Relaxed structures: R-3m RbLaSe2(10-14) on P4mm BaTiO3(100)

2 cells of RbLaSe2(10-14) on 5 of BaTiO3(100), with [1-210] along [02-1]; the film is strained by +0.4% and −4.4% in the plane and +1.0% along its normal. The learned potential PET-MAD placed the film on the substrate, for up to three pairs of terminations. DFT then relaxed up to 6 Å on each side of the interface, with the rest of the substrate held and the rest of the film rigid, and the same atoms of each slab alone.

The interface (25 Ba, 12 La, 75 O, 12 Rb, 24 Se and 25 Ti atoms), relaxed in r2SCAN+rVV10:
173
Lattice="-7.9523 4.0379 0 -3.9762 -8.0758 0 0 0 50.4" pbc="T T F"
O -5.971 -6.108 6.707
O -9.947 -2.07 6.707
O -5.971 -2.07 6.707
O -1.995 -2.07 6.707
O -5.971 1.968 6.707
Ba -3.967 -8.055 6.753
Ba -7.943 -4.018 6.753
Ba -3.967 -4.018 6.753
Ba -7.943 0.02 6.753
Ba -3.966 0.02 6.753
O -3.985 -6.096 8.618
Ti -5.949 -6.001 8.6
O -9.943 -4.107 8.61
O -5.966 -4.107 8.61
O -7.961 -2.058 8.618
O -3.985 -2.058 8.618
Ti -9.925 -1.964 8.6
Ti -5.949 -1.964 8.6
Ti -1.972 -1.964 8.6
O -9.943 -0.069 8.61
O -5.966 -0.069 8.61
O -1.99 -0.069 8.61
O -7.961 1.98 8.618
O -3.985 1.98 8.618
Ti -5.949 2.074 8.6
O -5.966 -6.103 10.648
O -9.943 -2.065 10.648
O -5.966 -2.065 10.648
O -1.99 -2.065 10.648
O -5.966 1.973 10.648
Ba -3.973 -8.062 10.658
Ba -7.949 -4.024 10.658
Ba -3.973 -4.024 10.658
Ba -7.949 0.014 10.658
Ba -3.973 0.014 10.658
O -3.976 -6.101 12.618
Ti -5.964 -5.989 12.618
O -9.94 -4.123 12.618
O -5.964 -4.123 12.618
O -7.952 -2.064 12.618
O -3.976 -2.063 12.618
Ti -9.94 -1.951 12.618
Ti -5.964 -1.951 12.618
Ti -1.988 -1.951 12.618
O -9.94 -0.085 12.618
O -5.964 -0.085 12.618
O -1.988 -0.085 12.618
O -7.952 1.974 12.618
O -3.976 1.974 12.618
Ti -5.964 2.087 12.618
Ba -3.976 -8.063 14.606
O -5.964 -6.101 14.606
Ba -7.952 -4.025 14.606
Ba -3.976 -4.025 14.606
O -9.94 -2.064 14.606
O -5.964 -2.063 14.606
O -1.988 -2.063 14.606
Ba -7.952 0.013 14.606
Ba -3.976 0.013 14.606
O -5.964 1.974 14.606
O -3.976 -6.101 16.594
Ti -5.964 -5.989 16.594
O -9.94 -4.123 16.594
O -5.964 -4.123 16.594
O -7.952 -2.064 16.594
O -3.976 -2.063 16.594
Ti -9.94 -1.951 16.594
Ti -5.964 -1.951 16.594
Ti -1.988 -1.951 16.594
O -9.94 -0.085 16.594
O -5.964 -0.085 16.594
O -1.988 -0.085 16.594
O -7.952 1.974 16.594
O -3.976 1.974 16.594
Ti -5.964 2.087 16.594
Ba -3.976 -8.063 18.582
O -5.964 -6.101 18.582
Ba -7.952 -4.025 18.582
Ba -3.976 -4.025 18.582
O -9.94 -2.064 18.582
O -5.964 -2.063 18.582
O -1.988 -2.063 18.582
Ba -7.952 0.013 18.582
Ba -3.976 0.013 18.582
O -5.964 1.974 18.582
O -3.932 -6.102 20.539
Ti -6.022 -5.965 20.511
O -5.953 -4.117 20.531
Ti -10.009 -1.916 20.528
O -9.922 -4.151 20.571
O -7.926 -2.068 20.577
O -3.93 -2.069 20.61
Ti -6.037 -1.965 20.585
Ti -2.041 -1.924 20.597
O -9.927 -0.089 20.576
O -5.949 -0.109 20.586
O -1.967 -0.088 20.585
O -7.91 1.959 20.574
O -3.929 1.954 20.571
Ti -6.02 2.064 20.592
O -5.896 -6.022 22.466
Ba -8.024 -4.075 22.534
Ba -11.885 -4.047 22.539
O -9.978 -2.051 22.552
O -5.979 -2.137 22.588
O -1.912 -2.053 22.601
Ba -7.946 0.029 22.631
O -5.947 1.943 22.59
Ba -3.94 -3.911 22.69
Ba -4.087 -0.065 22.689
Ti -5.994 -5.989 24.269
O -1.91 0.063 24.314
O -7.848 -6.104 24.42
Ti -10.089 -1.943 24.403
O -3.971 -6.103 24.507
O -5.91 -4.151 24.526
O -8.088 -2.217 24.482
O -9.959 -4.156 24.647
Ti -6.324 -2.171 24.563
Ti -1.875 -1.706 24.59
O -9.755 -0.191 24.647
O -6.056 -0.405 24.694
O -7.81 1.811 24.695
Ti -5.91 2.145 24.654
O -3.645 -2.01 24.89
La -8.152 0.248 26.743
Se -1.317 -1.03 27.147
Se -5.39 1.376 27.107
La -4.13 -1.585 27.226
Se -6.94 -2.468 27.37
Rb -6.145 -5.678 27.459
Rb -10.252 -3.622 27.527
Se -3.069 -4.455 27.557
Se -8.031 0.407 30.078
Se -4.083 -1.526 30.263
La -2.929 -4.319 30.497
La -6.954 -2.31 30.507
Rb -0.975 -0.372 30.54
Rb -5.009 1.702 30.543
Se -5.86 -5.135 30.749
Se -9.823 -3.113 30.777
Se -2.957 -4.327 33.545
Se -6.933 -2.308 33.545
La -5.835 -5.109 33.764
La -9.811 -3.091 33.764
Rb -3.848 -1.069 33.764
Rb -7.824 0.949 33.764
Se -0.761 0.168 33.985
Se -4.737 2.187 33.985
Se -5.832 -5.118 36.804
Se -9.808 -3.099 36.804
Rb -2.747 -3.88 37.023
Rb -6.723 -1.861 37.023
La -0.758 0.156 37.022
La -4.734 2.175 37.022
Se -3.636 -0.623 37.244
Se -7.612 1.395 37.244
Se -0.75 0.17 40.06
Se -4.726 2.189 40.06
Rb -5.627 -4.675 40.277
Rb -9.603 -2.656 40.277
La -3.618 -0.586 40.283
La -7.594 1.433 40.283
Se -2.539 -3.422 40.403
Se -6.516 -1.403 40.403
La -2.589 -3.523 43.309
La -6.565 -1.504 43.309
Se -3.662 -0.679 43.279
Se -7.638 1.34 43.279
Rb -4.535 -7.484 43.671
Rb -8.511 -5.466 43.671
Se -5.403 -4.169 43.718
Se -9.38 -2.15 43.718

The strained slab of R-3m RbLaSe2(10-14) alone (12 La, 12 Rb and 24 Se atoms), relaxed in r2SCAN+rVV10:
48
Lattice="-7.9523 4.0379 0 -3.9762 -8.0758 0 0 0 30.24" pbc="T T F"
Rb -6.031 -5.509 6.82
Rb -10.005 -3.491 6.824
Se -1.185 -0.743 6.798
Se -5.16 1.278 6.808
Se -2.935 -4.239 7.222
Se -6.91 -2.22 7.221
La -4.011 -1.401 7.183
La -7.988 0.617 7.182
Se -4.056 -1.506 10.099
Se -8.033 0.513 10.098
La -2.978 -4.339 10.236
La -6.954 -2.319 10.237
Rb -0.969 -0.254 10.245
Rb -4.946 1.766 10.249
Se -5.849 -5.095 10.451
Se -9.825 -3.076 10.451
Se -2.956 -4.304 13.277
Se -6.932 -2.285 13.277
La -5.834 -5.086 13.496
La -9.81 -3.068 13.496
Rb -3.847 -1.046 13.496
Rb -7.823 0.973 13.496
Se -0.76 0.191 13.717
Se -4.736 2.21 13.717
Se -5.831 -5.095 16.536
Se -9.807 -3.076 16.536
Rb -2.746 -3.857 16.755
Rb -6.722 -1.838 16.755
La -0.757 0.179 16.754
La -4.733 2.198 16.754
Se -3.635 -0.6 16.976
Se -7.611 1.419 16.976
Se -0.749 0.193 19.792
Se -4.725 2.212 19.792
Rb -5.626 -4.652 20.009
Rb -9.602 -2.633 20.009
La -3.617 -0.563 20.015
La -7.593 1.456 20.015
Se -2.539 -3.399 20.134
Se -6.515 -1.38 20.134
La -2.588 -3.5 23.042
La -6.564 -1.481 23.042
Se -3.661 -0.656 23.011
Se -7.638 1.363 23.011
Rb -4.534 -7.461 23.403
Rb -8.51 -5.442 23.403
Se -5.403 -4.146 23.45
Se -9.379 -2.127 23.45

The interface (25 Ba, 12 La, 75 O, 12 Rb, 24 Se and 25 Ti atoms), relaxed in r2SCAN+rVV10:
173
Lattice="-7.9523 4.0379 0 -3.9762 -8.0758 0 0 0 51.2" pbc="T T F"
O -3.88 -6.147 6.755
O -9.894 -4.188 6.776
O -5.917 -4.189 6.776
O -7.856 -2.109 6.755
O -3.88 -2.109 6.755
O -9.893 -0.151 6.776
O -5.917 -0.151 6.776
O -1.941 -0.151 6.776
O -7.856 1.929 6.755
O -3.88 1.929 6.755
Ti -6.04 -5.98 6.887
Ti -10.016 -1.942 6.887
Ti -6.04 -1.942 6.887
Ti -2.064 -1.942 6.887
Ti -6.04 2.096 6.887
Ba -7.971 -4.029 8.687
Ba -3.995 -4.029 8.687
Ba -7.971 0.009 8.687
Ba -3.995 0.009 8.687
Ba -0.019 0.009 8.687
O -5.942 -6.109 8.767
O -9.918 -2.072 8.767
O -5.942 -2.072 8.767
O -1.966 -2.072 8.767
O -5.942 1.966 8.767
O -3.928 -6.114 10.755
Ti -6.033 -5.975 10.772
O -9.921 -4.141 10.757
O -5.945 -4.141 10.757
O -7.904 -2.076 10.755
O -3.928 -2.076 10.755
Ti -10.009 -1.937 10.772
Ti -6.033 -1.937 10.772
Ti -2.057 -1.937 10.772
O -9.921 -0.103 10.757
O -5.945 -0.103 10.757
O -1.969 -0.103 10.757
O -7.904 1.962 10.755
O -3.928 1.962 10.755
Ti -6.033 2.101 10.772
Ba -3.976 -8.063 12.74
O -5.964 -6.101 12.74
Ba -7.952 -4.025 12.74
Ba -3.976 -4.025 12.74
O -9.94 -2.064 12.74
O -5.964 -2.063 12.74
O -1.988 -2.063 12.74
Ba -7.952 0.013 12.74
Ba -3.976 0.013 12.74
O -5.964 1.974 12.74
O -3.976 -6.101 14.728
Ti -5.964 -5.989 14.728
O -9.94 -4.123 14.728
O -5.964 -4.123 14.728
O -7.952 -2.064 14.728
O -3.976 -2.063 14.728
Ti -9.94 -1.951 14.728
Ti -5.964 -1.951 14.728
Ti -1.988 -1.951 14.728
O -9.94 -0.085 14.728
O -5.964 -0.085 14.728
O -1.988 -0.085 14.728
O -7.952 1.974 14.728
O -3.976 1.974 14.728
Ti -5.964 2.087 14.728
Ba -3.976 -8.063 16.716
O -5.964 -6.101 16.716
Ba -7.952 -4.025 16.716
Ba -3.976 -4.025 16.716
O -9.94 -2.064 16.716
O -5.964 -2.063 16.716
O -1.988 -2.063 16.716
Ba -7.952 0.013 16.716
Ba -3.976 0.013 16.716
O -5.964 1.974 16.716
O -3.976 -6.101 18.704
Ti -5.964 -5.989 18.704
O -9.94 -4.123 18.704
O -5.964 -4.123 18.704
O -7.952 -2.064 18.704
O -3.976 -2.063 18.704
Ti -9.94 -1.951 18.704
Ti -5.964 -1.951 18.704
Ti -1.988 -1.951 18.704
O -9.94 -0.085 18.704
O -5.964 -0.085 18.704
O -1.988 -0.085 18.704
O -7.952 1.974 18.704
O -3.976 1.974 18.704
Ti -5.964 2.087 18.704
O -5.967 -6.093 20.718
Ba -7.975 -3.986 20.681
Ba -3.937 -4.003 20.686
O -9.965 -2.065 20.671
O -5.963 -2.084 20.672
O -1.991 -2.042 20.67
Ba -7.953 0.012 20.686
Ba -4.017 -0.024 20.682
O -5.937 1.974 20.67
Ba -7.923 4.008 20.68
Ti -5.964 -6.043 22.527
O -9.928 -4.09 22.673
O -7.946 -2.053 22.71
O -3.979 -2.057 22.672
O -9.942 -0.074 22.714
O -5.965 -0.062 22.724
O -7.958 1.99 22.697
O -4.046 -6.107 22.804
O -5.961 -4.175 22.807
Ti -9.894 -1.99 22.77
Ti -2.021 -1.982 22.766
Ti -5.94 -1.948 22.774
O -2 -0.005 22.799
O -3.914 1.972 22.808
Ti -5.98 2.104 22.756
O -9.906 -2.104 24.605
O -2.04 -2.117 24.585
O -5.92 -2.043 24.619
Ba -7.942 0.06 24.625
O -6.008 2.038 24.585
Ba -3.965 -4.114 24.672
Ba -7.888 -4.027 24.686
Ba -0.039 -0.003 24.661
Ba -4.009 0.054 24.7
O -5.95 -6.07 25.552
La -6.008 -6.204 27.721
Se -0.884 -0.954 27.799
Se -4.948 1.091 27.828
Rb -4.03 -2.141 28.083
Se -3.08 -5.432 28.162
Se -7.187 -3.38 28.162
La -10.03 -4.278 28.28
Rb -7.988 -0.142 28.297
Se -6.002 -6.152 31.053
La -3.176 -5.389 31.249
Se -10.001 -4.177 31.153
La -7.08 -3.416 31.26
Rb -1.178 -1.334 31.282
Rb -5.081 0.646 31.293
Se -4.229 -2.596 31.482
Se -8.209 -0.599 31.532
Se -3.144 -5.419 34.307
Se -7.12 -3.4 34.307
Rb -6.229 -6.657 34.526
Rb -10.206 -4.638 34.526
La -4.242 -2.617 34.526
La -8.218 -0.598 34.526
Se -1.364 -1.838 34.747
Se -5.34 0.181 34.747
Se -4.245 -2.608 37.566
Se -8.222 -0.59 37.566
Rb -3.355 -5.866 37.785
Rb -7.331 -3.847 37.785
La -1.367 -1.826 37.785
La -5.343 0.193 37.785
Se -2.465 0.973 38.006
Se -6.442 2.991 38.006
Se -1.375 -1.84 40.822
Se -5.351 0.179 40.822
Rb -4.451 -3.052 41.04
Rb -8.427 -1.033 41.04
La -2.483 0.935 41.045
La -6.46 2.954 41.045
Se -3.562 -6.323 41.165
Se -7.538 -4.305 41.165
Se -2.439 1.028 44.041
Se -6.415 3.047 44.041
La -3.512 -6.223 44.072
La -7.488 -4.204 44.072
Rb -1.566 -2.261 44.434
Rb -5.542 -0.242 44.434
Se -4.674 -3.558 44.481
Se -8.65 -1.539 44.481
